Relaxed structures: amorphous W71Ti16B13

A learned potential made each cell by melting and quenching, and DFT then relaxed it at 0 K.

A cell of the glass, with its volume free (B12Ti16W69), relaxed in r2SCAN:
97
Lattice="11.3886 0 0 0 11.3886 0 0 0 11.3886" pbc="T T T"
W 3.279 6.373 0.296
Ti 0.538 5.862 0.794
W 3.393 10.962 0.879
W 9.105 6.331 1.028
W 6.101 6.813 1.043
W 10.231 1.264 1.12
W 4.459 3.821 1.092
W 5.805 1.432 1.189
W 1.702 8.633 1.199
B 10.034 10.498 1.249
W 7.191 4.082 1.38
W 7.821 11.09 1.354
W 5.691 9.763 1.765
B 2.479 4.771 1.885
W 10.604 8.51 2.045
W 0.773 3.085 2.146
W 3.016 1.834 2.181
W 9.722 4.062 2.421
W 3.768 8.216 2.46
Ti 0.812 11.259 2.494
B 4.685 0.519 2.841
W 4.579 5.655 2.846
W 8.117 8.384 2.768
W 7.999 1.958 3.068
W 1.751 6.439 3.136
W 7.461 5.674 3.296
W 9.437 10.79 3.384
W 5.627 2.916 3.539
W 3.274 10.459 3.702
W 10.522 1.841 3.911
Ti 10.322 6.452 3.862
Ti 5.869 7.939 3.959
W 6.53 11.277 3.966
Ti 3.032 4.074 4.248
B 9.94 8.731 4.293
W 0.93 8.791 4.274
Ti 0.191 4.21 4.611
W 1.6 1.585 4.694
W 4.118 1.321 5.091
W 3.529 7.399 5.124
Ti 8.645 3.852 5.227
Ti 5.622 5.081 5.256
W 8.257 6.672 5.485
W 7.913 9.298 5.467
W 10.973 10.739 5.521
W 8.677 0.882 5.675
W 5.145 9.911 5.834
W 1.218 6.336 5.947
W 6.547 2.181 6.213
W 2.613 10.668 6.278
Ti 10.418 8.114 6.457
B 0.996 0.627 6.586
W 10.963 2.348 6.632
B 6.879 11.154 6.57
W 6.034 7.434 6.672
W 1.832 3.873 6.788
W 10.567 5.185 7.016
W 1.482 8.577 7.314
W 4.369 3.164 7.395
W 3.857 5.891 7.411
B 9.897 0.739 7.51
W 6.669 4.924 7.632
W 9.097 10.096 7.572
W 4.901 0.372 7.826
W 4.021 8.787 8.044
W 2.192 1.526 8.098
B 0.082 7.036 8.162
Ti 8.417 6.96 8.262
Ti 8.901 3.463 8.392
Ti 6.641 9.479 8.378
W 0.336 10.768 8.378
W 7.8 0.717 8.453
B 2.783 3.659 8.925
W 6.296 2.645 9.039
W 1.729 5.738 9.005
W 0.405 3.521 9.102
W 10.316 8.644 9.31
W 5.824 7.031 9.432
B 3.592 6.953 9.49
W 2.864 10.754 9.52
W 10.449 1.34 9.602
W 4.577 4.729 9.859
W 10.292 6.033 9.919
W 1.559 8.097 9.956
Ti 3.954 1.904 10.328
W 7.553 5.102 10.316
W 9.013 10.709 10.46
Ti 5.923 11.127 10.478
W 4.368 8.735 10.945
W 8.024 2.002 11.041
B 6.022 3.312 11.049
Ti 7.706 8.421 11.086
W 1.285 1.361 11.199
Ti 10.162 3.725 11.221
W 2.145 3.798 11.17
W 0.246 10.301 11.19
B 11.065 7.837 11.334

A cell of the glass, with its volume free (B14Ti16W73), relaxed in r2SCAN:
103
Lattice="11.5833 0 0 0 11.5833 0 0 0 11.5833" pbc="T T T"
W 5.771 4.837 0.026
W 11.268 0.474 0.139
W 6.064 2.194 0.206
W 4.695 10.946 0.179
W 1.656 2.636 0.265
W 7.228 10.851 0.292
W 1.531 6.209 0.479
B 4.041 3.474 0.824
W 5.78 7.92 0.773
W 8.362 6.265 0.917
W 9.565 10.486 1.211
Ti 10.794 2.665 1.385
B 7.328 4.058 1.405
Ti 10.958 7.923 1.427
W 2.869 8.621 1.497
W 11.016 5.217 1.664
W 3.932 5.759 1.714
B 6.098 0.453 1.754
W 3.9 1.366 1.795
W 8.079 1.698 1.833
B 2.941 10.877 1.828
W 8.003 8.603 2.136
Ti 0.568 10.25 2.069
W 1.355 1.068 2.513
Ti 5.31 10.03 2.548
W 2.413 3.719 2.592
W 5.586 3.425 2.846
W 6.41 6.103 2.756
W 8.936 4.038 2.949
W 1.567 6.199 3.239
Ti 10.223 0.605 3.301
Ti 9.381 6.598 3.656
W 7.839 10.991 3.672
Ti 4.07 7.822 3.839
W 5.649 0.931 3.876
W 10.036 9.421 3.865
B 11.101 5.062 3.997
W 1.288 8.726 4.041
W 3.137 10.915 3.982
W 11.514 2.647 4.167
W 8.037 2.153 4.574
W 7.264 8.044 4.564
W 3.058 2.109 4.678
Ti 4.105 4.977 4.767
W 7.176 4.729 4.859
B 5.781 6.433 5.026
W 0.815 11.499 5.035
W 5.619 9.97 5.148
W 1.315 4.531 5.315
B 4.614 0.321 5.72
Ti 11.004 6.711 5.847
W 5.342 2.694 5.911
Ti 10.037 4.103 5.866
W 2.055 7.166 5.974
W 8.63 9.715 6.148
W 11.404 9.35 6.177
W 2.854 9.743 6.325
Ti 9.87 0.642 6.429
Ti 6.985 0.559 6.463
W 8.336 6.453 6.495
W 4.715 7.66 6.463
W 0.552 2.158 6.715
W 7.746 3.143 7.007
W 3.035 0.83 7.1
W 2.954 3.408 7.302
W 5.973 5.419 7.286
W 5.275 10.49 7.602
W 6.911 8.276 7.828
B 10.25 10.205 7.903
W 0.698 4.828 7.978
W 3.271 5.889 7.995
W 0.984 10.732 8.113
Ti 0.499 7.716 8.311
W 9.472 8.1 8.304
B 8.308 1.419 8.487
W 9.725 5.446 8.496
W 10.112 2.972 8.593
Ti 3.164 8.442 8.636
W 5.105 3.337 8.672
B 5.135 7.084 8.745
Ti 8.196 10.658 8.91
W 10.632 0.545 9.08
W 1.289 2.026 9.261
W 3.397 10.971 9.298
W 6.127 0.68 9.489
W 7.46 3.418 9.544
B 5.059 5.435 9.484
Ti 7.238 6.35 9.749
B 1.76 6.399 9.739
W 5.7 9.165 9.966
W 2.954 4.444 10.219
W 10.655 9.745 10.268
W 3.785 1.807 10.442
W 0.122 4.494 10.525
B 10.931 2.405 10.672
W 10.356 6.784 10.712
W 3.904 6.967 10.729
W 8.797 1.306 10.815
W 1.383 8.574 10.781
W 8.333 8.556 10.944
B 3.555 9.229 10.866
W 9.05 3.979 11.406
W 2.054 11.246 11.455

A cell of the glass, with its volume free (B12Ti16W69), relaxed in r2SCAN:
97
Lattice="11.3914 0 0 0 11.3914 0 0 0 11.3914" pbc="T T T"
W 3.626 3.687 0.075
W 6.304 2.516 0.171
Ti 5.566 5.571 0.345
W 2.168 5.814 0.291
B 2.005 8.717 0.339
W 0.12 7.447 0.631
W 10.679 4.755 0.823
W 3.729 10.292 0.896
W 8.443 6.792 1.215
B 9.838 10.958 1.314
W 2.354 1.226 1.352
W 8.075 4.053 1.511
W 10.692 1.727 1.584
W 7.917 9.809 1.615
W 0.836 10.347 1.66
W 5.699 0.259 1.826
W 5.791 8.221 1.788
W 1.752 3.607 2.237
W 8.042 1.256 2.361
Ti 5.244 3.115 2.378
W 2.902 8.245 2.415
W 3.889 5.728 2.497
W 10.199 8.574 2.58
W 0.896 6 2.816
W 6.639 5.716 3
B 4.623 9.593 3.116
W 10.498 3.659 3.214
B 0.902 8.088 3.261
W 3.248 11.272 3.511
W 9.912 10.898 3.614
Ti 9.394 5.841 3.719
W 0.749 1.426 3.916
B 9.782 1.722 3.948
W 8.055 8.081 3.907
W 6.577 10.269 4.018
W 7.755 3.39 4.127
B 2.699 4.902 4.096
W 3.138 2.636 4.338
W 5.261 7.497 4.309
W 1.028 9.946 4.306
W 5.679 1.469 4.606
W 5.12 4.393 4.929
Ti 2.489 7.148 4.982
W 0.695 4.655 5.062
W 11.051 7.523 5.127
W 8.292 0.904 5.29
Ti 7.288 5.741 5.676
Ti 4.293 9.515 5.662
W 10.077 2.963 5.936
W 2.763 0.147 6.036
B 8.91 7.38 6.009
W 9.242 9.874 6.129
Ti 11.127 0.346 6.275
W 6.91 8.54 6.272
W 1.479 2.376 6.425
Ti 3.041 4.636 6.533
Ti 7.041 2.994 6.694
W 9.963 5.507 6.77
W 1.084 9.312 6.759
W 6.516 11.314 6.779
Ti 4.884 6.692 6.994
Ti 4.308 2.249 7.084
W 1.247 6.397 7.289
B 0.491 4.19 7.378
W 10.383 7.81 7.888
W 8.897 0.903 7.959
W 7.562 6.62 8.138
W 3.166 8.875 8.16
Ti 4.568 11.342 8.426
Ti 1.908 0.828 8.495
W 8.968 3.893 8.498
W 11.097 2.28 8.603
W 5.729 8.845 8.604
W 8.327 9.421 8.655
Ti 10.959 10.339 8.767
W 2.283 3.67 8.867
B 7.048 11.15 8.949
Ti 5.245 4.173 9.045
W 6.674 1.881 9.16
W 3.318 6.011 9.358
B 5.657 6.512 9.473
Ti 0.125 5.158 9.558
W 1.202 7.85 9.597
B 4.293 9.89 10.01
W 9.488 6.766 10.077
W 2.215 10.423 10.242
W 7.525 4.922 10.343
W 4.067 1.414 10.506
W 7.094 7.843 10.734
W 8.609 0.25 10.76
W 9.457 2.772 10.841
W 11.29 0.392 10.879
W 4.155 7.941 10.944
W 6.169 10.591 10.905
W 1.016 2.898 11.017
B 0.472 9.478 10.971
W 9.748 9.246 11.113

A cell of the glass, with its volume free (B14Ti16W73), relaxed in r2SCAN:
103
Lattice="11.579 0 0 0 11.579 0 0 0 11.579" pbc="T T T"
W 0.031 2.056 0.065
W 10.709 6.663 0.333
W 2.315 9.096 0.298
W 8.244 10.691 0.33
W 1.284 4.441 0.37
Ti 11.001 10.917 0.493
Ti 5.913 1.149 0.714
Ti 7.099 3.737 0.713
W 2.961 2.19 1.028
W 7.795 6.487 0.963
W 9.899 4.351 1.144
W 2.453 6.609 1.063
B 7.118 8.724 1.059
W 9.118 1.806 1.304
W 3.855 10.935 1.342
W 5.256 5.808 1.621
W 4.813 8.413 1.883
Ti 9.37 8.734 1.911
W 1.408 0.449 2.109
W 0.547 8.539 2.151
B 10.847 1.013 2.526
W 6.623 10.364 2.527
W 0.274 3.131 2.568
W 4.952 3.414 2.813
Ti 2.75 4.698 2.806
Ti 0.264 5.982 2.761
W 7.877 4.92 3.105
W 8.813 0.054 3.206
W 4.534 0.627 3.316
W 6.953 1.921 3.265
W 7.189 7.65 3.27
Ti 2.76 7.516 3.482
W 11.133 10.527 3.537
B 10.094 4.726 3.618
W 2.18 10.139 3.72
W 2.561 2.295 3.965
W 9.68 2.6 4.143
Ti 5.168 6.217 4.348
Ti 4.705 9.353 4.454
W 8.937 9.513 4.733
W 0.319 1.204 4.792
W 9.441 6.841 4.784
W 0.225 8.009 4.815
W 6.534 3.918 5.105
Ti 0.473 4.225 5.053
B 7.342 6.124 5.173
W 6.409 11.235 5.227
W 3.642 4.287 5.637
W 2.115 6.294 5.635
B 2.262 8.72 5.554
W 4.866 1.986 5.659
W 3.188 11.545 5.671
W 7.899 1.744 5.905
W 9.01 4.605 5.974
W 6.808 8.3 5.954
W 9.915 0.1 6.17
W 0.617 10.229 6.25
W 4.096 7.846 6.584
W 2.064 2.246 6.765
B 0.369 0.798 7.008
W 5.845 5.727 6.989
B 2.777 9.625 7.003
W 10.986 6.041 7.105
W 9.995 8.693 7.088
Ti 10.683 2.811 7.229
W 7.813 10.469 7.313
W 4.898 10.42 7.459
Ti 1.299 7.945 7.62
B 3.826 1.215 7.715
W 1.635 4.688 7.693
W 8.17 6.739 7.803
W 6.061 1.24 7.853
Ti 7.477 3.771 8.001
B 9.549 4.691 8.312
W 2.166 11.411 8.255
W 4.248 3.496 8.366
W 8.639 1.229 8.545
W 3.716 6.236 8.596
W 5.935 8.186 8.695
W 11.328 0.824 9.135
W 3.263 9.009 9.26
W 10.452 7.562 9.434
W 9.514 10.389 9.375
W 0.491 9.665 9.626
W 2.049 2.515 9.761
W 11.439 4.647 9.751
B 2.436 4.699 9.817
W 6.143 5.543 9.777
W 6.858 11.302 9.786
W 4.224 0.874 9.999
W 6.442 2.722 10.041
Ti 1.522 6.886 10.149
W 9.416 3.021 10.209
W 8.662 5.495 10.245
W 7.886 8.228 10.507
B 9.66 0.788 10.816
W 1.921 0.007 10.979
B 7.949 1.363 10.995
Ti 4.62 7.272 11.073
B 9.96 9.048 11.141
Ti 5.42 9.832 11.179
W 4.138 4.062 11.289
B 0.07 8.583 11.453

A cell of the glass, with its volume free (B12Ti16W69), relaxed in r2SCAN:
97
Lattice="11.3763 0 0 0 11.3763 0 0 0 11.3763" pbc="T T T"
Ti 6.744 8.484 0.131
W 9.49 10.156 0.298
W 5.404 2.181 0.49
W 6.17 5.659 0.547
B 8.948 1.555 0.616
W 3.144 9.233 0.615
W 7.157 0.34 0.745
W 3.683 6.35 0.884
W 3.419 3.708 0.999
B 9.15 8.088 1.011
Ti 10.064 3.488 1.166
W 1.134 5.038 1.245
W 0.78 7.941 1.165
W 3.007 1.037 1.27
B 8.064 4.777 1.595
W 0.803 10.767 1.655
W 10.202 6.121 1.99
W 5.031 10.571 2.04
W 7.716 2.527 2.315
W 0.766 2.204 2.402
W 7.745 6.944 2.422
Ti 9.715 0.457 2.468
W 7.651 9.675 2.543
B 2.827 7.41 2.617
Ti 5.88 4.649 2.929
B 2.855 2.831 3.04
W 10.326 8.893 3.015
Ti 5.243 1.692 3.103
W 5.193 7.633 3.056
B 11.053 4.191 3.194
Ti 2.278 9.448 3.298
W 3.151 5.173 3.379
W 0.861 6.698 3.634
W 8.628 4.597 3.742
Ti 2.951 0.753 3.996
W 7.413 0.495 4.154
W 9.829 2.294 4.317
W 0.499 0.089 4.39
B 6.861 6.422 4.396
W 5.169 10.043 4.511
W 1.17 3.24 4.841
W 7.633 8.589 4.822
W 4.006 3.129 4.909
W 9.633 6.64 4.866
W 3.107 7.415 4.927
W 6.89 3.144 5.206
W 5.052 5.473 5.425
W 0.494 8.754 5.358
W 9.573 10.873 5.371
W 5.234 1.023 5.94
W 2.918 10.246 5.935
W 9.711 4.099 6.278
W 0.461 6.251 6.291
Ti 5.299 8.152 6.264
W 7.496 6.053 6.543
W 2.672 4.709 6.639
W 10.89 1.616 6.742
W 9.599 8.455 6.732
Ti 7.217 10.527 6.695
Ti 2.312 1.495 6.765
W 8.291 1.596 6.842
W 0.612 10.504 7.248
W 2.627 8.111 7.385
W 4.607 3.136 7.633
B 6.005 4.797 7.562
W 4.871 10.58 7.816
W 0.56 3.934 7.886
Ti 4.389 6.201 7.983
W 7.276 8.349 8.071
W 7.715 3.706 8.215
Ti 9.619 6.007 8.169
B 1.551 6.099 8.361
B 2.374 2.943 8.508
W 0.226 8.083 8.479
Ti 9.705 10.553 8.472
Ti 0.767 1.096 9.049
Ti 6.159 1.427 9.108
W 2.62 10.296 9.063
W 6.832 6.175 9.38
W 4.808 8.447 9.428
W 10.081 3.458 9.515
W 8.741 1.219 9.746
W 2.746 4.777 9.768
W 7.253 10.404 9.751
W 3.481 1.655 9.854
W 5.296 4.096 9.933
W 9.323 8.213 9.892
W 2.37 7.408 10.108
B 4.601 6.307 10.211
W 0.006 5.698 10.349
W 0.487 9.755 10.458
W 1.133 3.023 10.818
W 4.799 10.894 10.769
Ti 7.654 3.328 11.02
B 2.108 11.293 10.983
W 8.829 5.968 11.141
W 10.993 1.019 11.371

A cell of the glass, with its volume free (B14Ti16W73), relaxed in r2SCAN:
103
Lattice="11.587 0 0 0 11.587 0 0 0 11.587" pbc="T T T"
B 6.515 6.161 0.1
W 3.658 3.8 0.209
W 1.752 5.775 0.166
W 6.46 4.014 0.28
W 8.774 5.542 0.442
W 7.698 1.381 0.457
B 8.705 3.348 0.593
W 2.519 1.154 1.046
W 5.06 1.711 0.996
W 7.628 9.884 0.965
W 3.442 7.829 1.078
W 1.65 9.958 1.332
W 4.309 10.53 1.274
W 0.93 3.465 1.534
W 0.119 0.509 1.77
Ti 11.116 6.051 1.903
Ti 10.727 9.129 1.979
W 6.481 6.142 2.244
W 8.511 7.757 2.241
B 3.096 2.913 2.343
W 9.147 0.027 2.416
W 10.075 3.068 2.371
W 2.606 5.156 2.569
W 5.036 3.999 2.713
W 6.277 0.088 2.791
W 7.481 2.963 2.811
W 5.779 8.79 2.789
W 1.463 7.748 2.887
B 2.187 11.518 2.957
B 7.708 9.874 3.179
W 4.021 1.178 3.505
W 8.973 5.369 3.482
W 1.362 2.007 3.626
Ti 3.334 9.637 3.677
W 0.459 10.365 4.048
Ti 4.353 6.787 4.082
W 10.773 7.502 4.362
W 10.566 1.033 4.482
W 9.318 9.788 4.615
B 6.664 10.014 4.56
W 11.486 4.45 4.724
W 7.447 7.671 4.695
Ti 7.852 0.5 4.822
Ti 3.379 3.671 4.85
W 6.584 4.982 4.891
W 1.886 6.182 4.99
W 5.963 2.455 5.074
W 2.338 0.209 5.383
W 9.037 3.036 5.433
W 5.248 11.493 5.59
W 1.777 8.742 5.807
W 4.845 8.997 5.815
W 9.113 5.999 6.045
B 3.936 5.579 6.064
W 0.472 2.346 6.199
W 10.58 9.007 6.719
W 6.016 6.696 6.789
Ti 7.26 9.872 6.751
W 9.565 0.346 6.884
W 2.01 4.474 7.007
W 0.089 6.618 6.955
Ti 4.189 1.806 7.221
W 0.523 11.088 7.206
W 7.026 1.622 7.353
W 5.03 4.315 7.507
W 7.735 4.284 7.451
W 10.615 4.06 7.646
Ti 3.132 7.077 7.681
B 9.109 2.374 7.782
W 3.139 10.44 7.804
W 8.51 7.747 7.967
B 8.874 10.137 8.018
W 1.919 1.425 8.184
W 5.53 11.146 8.362
Ti 1.246 8.672 8.577
B 0.819 3.41 8.712
Ti 5.425 8.414 8.655
Ti 10.946 1.48 8.946
B 10.809 7.692 9.041
W 3.133 3.664 9.223
W 10.565 10.012 9.199
Ti 0.959 5.795 9.295
W 9.638 5.787 9.25
W 8.254 0.446 9.374
W 6.982 6.002 9.588
W 7.626 9.429 9.698
W 5.822 2.208 9.788
Ti 8.434 3.221 9.86
B 5.248 4.313 9.934
W 3.658 0.774 10.144
W 4.278 6.262 10.274
B 2.392 7.438 10.298
W 3.445 9.401 10.319
Ti 1.198 11.135 10.298
W 1.305 2.469 10.7
W 5.982 11.15 10.971
W 10.817 4.171 11.082
B 10.993 6.332 11.115
W 9.363 8 11.104
W 0.517 8.283 11.169
W 10.301 1.714 11.503
W 5.859 8.174 11.523
Ti 9.997 10.759 11.499
